Relaxed structures: P-3m1 SrMg2Sb2(0001) on P3121 GeO2(10-10)

4 cells of SrMg2Sb2(0001) on 3 of GeO2(10-10), with [11-20] along [1-210]; the film is strained by +4.5% and +3.8% in the plane and −2.5% along its normal. The learned potential PET-MAD placed the film on the substrate, for up to three pairs of terminations. DFT then relaxed up to 6 Å on each side of the interface, with the rest of the substrate held and the rest of the film rigid, and the same atoms of each slab alone.

The interface (45 Ge, 24 Mg, 90 O, 24 Sb and 12 Sr atoms), relaxed in r2SCAN+rVV10:
195
Lattice="4.9275 0 0 0 16.9522 0 0 0 56" pbc="T T F"
O 3.441 0.476 7.198
O 3.991 3.279 7.163
O 3.441 6.126 7.198
O 3.991 8.929 7.163
O 3.441 11.777 7.198
O 3.991 14.58 7.163
Ge 4.143 1.817 8.1
Ge 3.369 4.616 8.086
Ge 4.143 7.468 8.1
Ge 3.369 10.267 8.086
Ge 4.143 13.119 8.1
Ge 3.369 15.918 8.086
O 0.864 1.375 8.449
O 0.864 7.026 8.449
O 0.864 12.677 8.449
O 1.721 4.321 8.578
O 1.721 9.972 8.578
O 1.721 15.623 8.578
Ge 0.915 5.577 9.464
Ge 0.915 11.227 9.464
Ge 0.915 16.878 9.464
O 3.461 2.227 9.639
O 4.221 4.967 9.619
O 3.461 7.878 9.639
O 4.221 10.618 9.619
O 3.461 13.529 9.639
O 4.221 16.269 9.619
O 1.617 0.401 10.969
O 1.617 6.052 10.969
O 1.617 11.703 10.969
Ge 2.655 1.804 11.121
Ge 2.655 7.455 11.121
Ge 2.655 13.106 11.121
O 1.708 3.222 11.468
O 1.708 8.873 11.468
O 1.708 14.523 11.468
O 3.76 1.395 12.423
O 3.76 7.046 12.423
O 3.76 12.697 12.423
O 4.369 4.255 12.775
O 4.369 9.906 12.775
O 4.369 15.557 12.775
Ge 1.1 3.767 13.009
Ge 1.1 9.418 13.009
Ge 1.1 15.069 13.009
Ge 3.564 0 13.466
Ge 3.564 5.651 13.466
Ge 3.564 11.302 13.466
O 1.905 5.162 13.7
O 1.905 10.813 13.7
O 1.905 16.464 13.7
O 1.296 2.372 14.052
O 1.296 8.023 14.052
O 1.296 13.673 14.052
O 4.19 0.488 15.019
O 4.19 6.139 15.019
O 4.19 11.79 15.019
Ge 0.264 1.884 15.371
Ge 0.264 7.534 15.371
Ge 0.264 13.185 15.371
O 4.19 3.279 15.723
O 4.19 8.93 15.723
O 4.19 14.58 15.723
O 1.296 1.395 16.69
O 1.296 7.046 16.69
O 1.296 12.697 16.69
O 1.905 4.255 17.042
O 1.905 9.906 17.042
O 1.905 15.557 17.042
Ge 3.564 3.767 17.276
Ge 3.564 9.418 17.276
Ge 3.564 15.069 17.276
Ge 1.1 0 17.733
Ge 1.1 5.651 17.733
Ge 1.1 11.302 17.733
O 4.369 5.162 17.967
O 4.369 10.813 17.967
O 4.369 16.464 17.967
O 3.76 2.372 18.319
O 3.76 8.023 18.319
O 3.76 13.673 18.319
O 1.726 0.488 19.287
O 1.726 6.139 19.287
O 1.726 11.79 19.287
Ge 2.727 1.884 19.638
Ge 2.727 7.534 19.638
Ge 2.727 13.185 19.638
O 1.726 3.279 19.99
O 1.726 8.93 19.99
O 1.726 14.58 19.99
O 3.76 1.395 20.958
O 3.76 7.046 20.958
O 3.76 12.697 20.958
O 4.369 4.255 21.309
O 4.369 9.906 21.309
O 4.369 15.557 21.309
Ge 1.1 3.767 21.544
Ge 1.1 9.418 21.544
Ge 1.1 15.069 21.544
Ge 3.58 5.667 22.002
Ge 3.56 11.294 21.991
Ge 3.552 16.941 21.984
O 1.935 5.134 22.25
O 1.904 10.814 22.229
O 1.887 16.485 22.197
O 1.29 13.661 22.548
O 1.343 8.005 22.551
O 1.193 2.439 22.724
O 4.212 6.225 23.525
O 4.223 11.745 23.541
O 4.098 0.508 23.561
Ge 0.214 13.19 23.837
Ge 0.345 7.57 23.916
Ge 0.077 1.935 23.972
O 4.015 14.55 23.957
O 3.956 3.323 24.299
O 4.451 9.077 24.29
O 1.441 6.932 25.143
O 1.239 13.004 25.201
O 1.788 15.776 25.28
O 0.796 1.401 25.518
Ge 3.223 14.814 25.474
O 1.613 4.172 25.735
Ge 3.392 4.011 25.806
Ge 4.2 9.767 25.9
O 2.66 10.575 25.9
O 4.035 5.633 26.18
Ge 0.927 5.801 26.387
O 3.353 13.364 26.464
Ge 0.895 16.737 26.478
Ge 1.825 12.027 26.587
O 4.269 15.785 26.609
O 0.319 10.888 26.811
O 4.57 8.37 26.915
Mg 0.898 2.743 27.057
O 3.847 3.018 27.149
Mg 3.587 6.994 27.893
Mg 4.029 14.272 28.09
Mg 0.626 9.547 28.312
Sb 1.366 0.651 28.855
Sb 1.294 5.346 28.884
Sb 1.46 13.099 29.047
Sr 3.706 2.934 29.671
Sb 3.08 9.009 29.706
Sr 3.449 11.671 31.254
Sr 0.742 7.499 31.36
Sr 0.876 15.823 31.413
Sb 0.851 1.766 33.098
Sb 3.315 6.004 33.098
Sb 0.851 10.242 33.098
Sb 3.315 14.48 33.098
Mg 3.316 0.355 33.94
Mg 0.852 4.593 33.94
Mg 3.316 8.831 33.94
Mg 0.852 13.069 33.94
Mg 0.854 1.767 35.979
Mg 3.318 6.005 35.979
Mg 0.854 10.243 35.979
Mg 3.318 14.481 35.979
Sb 3.315 0.355 36.822
Sb 0.851 4.593 36.822
Sb 3.315 8.831 36.822
Sb 0.851 13.069 36.822
Sr 3.316 3.181 38.774
Sr 0.852 7.42 38.774
Sr 3.316 11.658 38.774
Sr 0.852 15.896 38.774
Sb 0.851 1.766 40.724
Sb 3.315 6.004 40.724
Sb 0.851 10.242 40.724
Sb 3.315 14.48 40.724
Mg 3.316 0.355 41.566
Mg 0.852 4.593 41.566
Mg 3.316 8.831 41.566
Mg 0.852 13.069 41.566
Mg 0.854 1.767 43.605
Mg 3.318 6.005 43.605
Mg 0.854 10.243 43.605
Mg 3.318 14.481 43.605
Sb 3.315 0.355 44.447
Sb 0.851 4.593 44.447
Sb 3.315 8.831 44.447
Sb 0.851 13.069 44.447
Sr 3.318 3.183 46.367
Sr 0.854 7.421 46.367
Sr 3.318 11.659 46.367
Sr 0.854 15.897 46.367
Sb 0.849 1.767 48.422
Sb 3.313 6.005 48.422
Sb 0.849 10.243 48.422
Sb 3.313 14.481 48.422
Mg 3.311 0.355 48.872
Mg 0.848 4.593 48.872
Mg 3.311 8.832 48.872
Mg 0.848 13.07 48.872

The strained slab of P-3m1 SrMg2Sb2(0001) alone (24 Mg, 24 Sb and 12 Sr atoms), relaxed in r2SCAN+rVV10:
60
Lattice="4.9275 0 0 0 16.9522 0 0 0 33.6" pbc="T T F"
Mg 0.904 1.745 6.705
Mg 3.366 5.986 6.706
Mg 0.904 10.223 6.706
Mg 3.367 14.461 6.705
Sb 3.368 0.337 7.147
Sb 0.903 4.575 7.145
Sb 3.367 8.812 7.147
Sb 0.903 13.051 7.147
Sr 3.369 3.154 9.201
Sr 0.905 7.391 9.201
Sr 3.369 11.629 9.201
Sr 0.903 15.868 9.201
Sb 0.905 1.746 11.121
Sb 3.369 5.984 11.121
Sb 0.905 10.222 11.121
Sb 3.369 14.46 11.121
Mg 3.369 0.336 11.963
Mg 0.905 4.574 11.963
Mg 3.369 8.812 11.963
Mg 0.905 13.05 11.963
Mg 0.908 1.748 14.002
Mg 3.372 5.986 14.002
Mg 0.908 10.224 14.002
Mg 3.372 14.462 14.002
Sb 3.369 0.335 14.845
Sb 0.905 4.573 14.845
Sb 3.369 8.811 14.845
Sb 0.905 13.049 14.845
Sr 3.369 3.162 16.797
Sr 0.906 7.4 16.797
Sr 3.369 11.638 16.797
Sr 0.906 15.876 16.797
Sb 0.905 1.746 18.747
Sb 3.369 5.984 18.747
Sb 0.905 10.222 18.747
Sb 3.369 14.46 18.747
Mg 3.369 0.336 19.589
Mg 0.905 4.574 19.589
Mg 3.369 8.812 19.589
Mg 0.905 13.05 19.589
Mg 0.908 1.748 21.628
Mg 3.372 5.986 21.628
Mg 0.908 10.224 21.628
Mg 3.372 14.462 21.628
Sb 3.369 0.335 22.471
Sb 0.905 4.573 22.471
Sb 3.369 8.811 22.471
Sb 0.905 13.049 22.471
Sr 3.372 3.163 24.39
Sr 0.908 7.401 24.39
Sr 3.372 11.639 24.39
Sr 0.908 15.877 24.39
Sb 0.903 1.747 26.445
Sb 3.367 5.985 26.445
Sb 0.903 10.223 26.445
Sb 3.367 14.461 26.445
Mg 3.365 0.336 26.895
Mg 0.901 4.574 26.895
Mg 3.365 8.812 26.895
Mg 0.901 13.05 26.895

The interface (45 Ge, 24 Mg, 90 O, 24 Sb and 12 Sr atoms), relaxed in r2SCAN+rVV10:
195
Lattice="4.9275 0 0 0 16.9522 0 0 0 56" pbc="T T F"
O 1.282 1.756 6.829
O 1.282 7.407 6.829
O 1.282 13.057 6.829
O 1.879 4.441 7.233
O 1.879 10.092 7.233
O 1.879 15.743 7.233
Ge 1.12 0.377 7.71
Ge 1.12 6.028 7.71
Ge 1.12 11.679 7.71
Ge 3.36 4.082 7.97
Ge 3.36 9.733 7.97
Ge 3.36 15.383 7.97
O 4.401 5.41 8.083
O 4.401 11.061 8.083
O 4.401 16.711 8.083
O 3.791 2.586 8.663
O 3.791 8.236 8.663
O 3.791 13.887 8.663
O 1.827 0.457 9.386
O 1.827 6.108 9.386
O 1.827 11.758 9.386
Ge 2.71 1.862 9.88
Ge 2.71 7.513 9.88
Ge 2.71 13.163 9.88
O 1.727 3.269 10.245
O 1.727 8.92 10.245
O 1.727 14.571 10.245
O 3.753 1.383 11.191
O 3.753 7.033 11.191
O 3.753 12.684 11.191
O 4.374 4.265 11.548
O 4.374 9.915 11.548
O 4.374 15.566 11.548
Ge 1.099 3.767 11.796
Ge 1.099 9.418 11.796
Ge 1.099 15.068 11.796
Ge 3.564 0 12.246
Ge 3.564 5.651 12.246
Ge 3.564 11.302 12.246
O 1.905 5.162 12.48
O 1.905 10.813 12.48
O 1.905 16.464 12.48
O 1.296 2.372 12.832
O 1.296 8.023 12.832
O 1.296 13.673 12.832
O 4.19 0.488 13.8
O 4.19 6.139 13.8
O 4.19 11.79 13.8
Ge 0.264 1.884 14.151
Ge 0.264 7.534 14.151
Ge 0.264 13.185 14.151
O 4.19 3.279 14.503
O 4.19 8.93 14.503
O 4.19 14.58 14.503
O 1.296 1.395 15.47
O 1.296 7.046 15.47
O 1.296 12.697 15.47
O 1.905 4.255 15.822
O 1.905 9.906 15.822
O 1.905 15.557 15.822
Ge 3.564 3.767 16.056
Ge 3.564 9.418 16.056
Ge 3.564 15.069 16.056
Ge 1.1 0 16.513
Ge 1.1 5.651 16.513
Ge 1.1 11.302 16.513
O 4.369 5.162 16.747
O 4.369 10.813 16.747
O 4.369 16.464 16.747
O 3.76 2.372 17.099
O 3.76 8.023 17.099
O 3.76 13.673 17.099
O 1.726 0.488 18.067
O 1.726 6.139 18.067
O 1.726 11.79 18.067
Ge 2.727 1.884 18.419
Ge 2.727 7.534 18.419
Ge 2.727 13.185 18.419
O 1.726 3.279 18.77
O 1.726 8.93 18.77
O 1.726 14.58 18.77
O 3.76 1.395 19.738
O 3.76 7.046 19.738
O 3.76 12.697 19.738
O 4.369 4.255 20.09
O 4.369 9.906 20.09
O 4.369 15.557 20.09
Ge 1.1 3.767 20.324
Ge 1.1 9.418 20.324
Ge 1.1 15.069 20.324
Ge 3.564 0 20.78
Ge 3.564 5.651 20.78
Ge 3.564 11.302 20.78
O 1.905 5.162 21.015
O 1.905 10.813 21.015
O 1.905 16.464 21.015
O 1.296 2.372 21.366
O 1.296 8.023 21.366
O 1.296 13.673 21.366
O 4.181 0.5 22.329
O 4.188 6.152 22.332
O 4.198 11.791 22.324
Ge 0.247 1.895 22.657
Ge 0.254 7.544 22.691
Ge 0.214 13.225 22.67
O 4.219 3.325 22.993
O 4.213 8.957 23.037
O 4.105 14.57 23.052
O 1.266 1.439 23.985
O 1.155 7.1 24.119
O 1.99 10.13 24.113
O 1.151 12.783 24.063
O 1.88 15.686 24.176
O 2.147 4.525 24.256
Ge 3.622 3.697 24.587
Ge 3.507 9.392 24.571
Ge 3.43 14.996 24.616
Ge 0.991 0.002 24.961
Ge 1.085 11.323 24.998
Ge 1.252 5.723 25.169
O 4.282 16.401 25.282
O 4.387 10.703 25.412
O 3.945 2.27 25.571
O 4.697 4.804 25.558
O 3.5 8 25.601
O 3.379 13.617 25.671
O 1.383 0.657 26.565
O 1.128 8.967 26.623
O 1.484 11.774 26.665
O 1.912 6.182 26.751
O 1.03 14.653 26.789
Mg 0.232 3.218 26.915
O 2.119 3.353 26.958
Ge 2.897 1.706 27.146
Ge 2.433 7.974 27.063
Ge 2.223 13.457 27.058
Mg 0.186 10.332 27.503
Mg 0.623 16.173 27.826
Mg 2.426 4.827 28.226
Sb 3.485 8.609 29.306
Sb 3.124 16.205 29.419
Sb 3.073 13.326 29.493
Sb 4.896 4.075 29.566
Sr 2.687 2.404 31.331
Sr 0.452 6.715 31.343
Sr 0.571 15.115 31.397
Sr 2.765 10.88 31.56
Sb 0.376 1.013 33.38
Sb 2.84 5.251 33.38
Sb 0.376 9.489 33.38
Sb 2.84 13.727 33.38
Mg 0.377 3.841 34.222
Mg 2.84 8.079 34.222
Mg 0.377 12.317 34.222
Mg 2.84 16.555 34.222
Mg 0.379 1.014 36.261
Mg 2.843 5.253 36.261
Mg 0.379 9.491 36.261
Mg 2.843 13.729 36.261
Sb 0.376 3.84 37.104
Sb 2.84 8.078 37.104
Sb 0.376 12.316 37.104
Sb 2.84 16.554 37.104
Sr 2.841 2.429 39.056
Sr 0.377 6.667 39.056
Sr 2.841 10.905 39.056
Sr 0.377 15.143 39.056
Sb 0.376 1.013 41.005
Sb 2.84 5.251 41.005
Sb 0.376 9.489 41.005
Sb 2.84 13.727 41.005
Mg 0.377 3.841 41.848
Mg 2.84 8.079 41.848
Mg 0.377 12.317 41.848
Mg 2.84 16.555 41.848
Mg 0.379 1.014 43.887
Mg 2.843 5.253 43.887
Mg 0.379 9.491 43.887
Mg 2.843 13.729 43.887
Sb 0.376 3.84 44.729
Sb 2.84 8.078 44.729
Sb 0.376 12.316 44.729
Sb 2.84 16.554 44.729
Sr 2.843 2.43 46.649
Sr 0.379 6.668 46.649
Sr 2.843 10.906 46.649
Sr 0.379 15.144 46.649
Sb 0.374 1.014 48.704
Sb 2.838 5.252 48.704
Sb 0.374 9.49 48.704
Sb 2.838 13.728 48.704
Mg 0.372 3.841 49.154
Mg 2.836 8.079 49.154
Mg 0.372 12.317 49.154
Mg 2.836 16.555 49.154
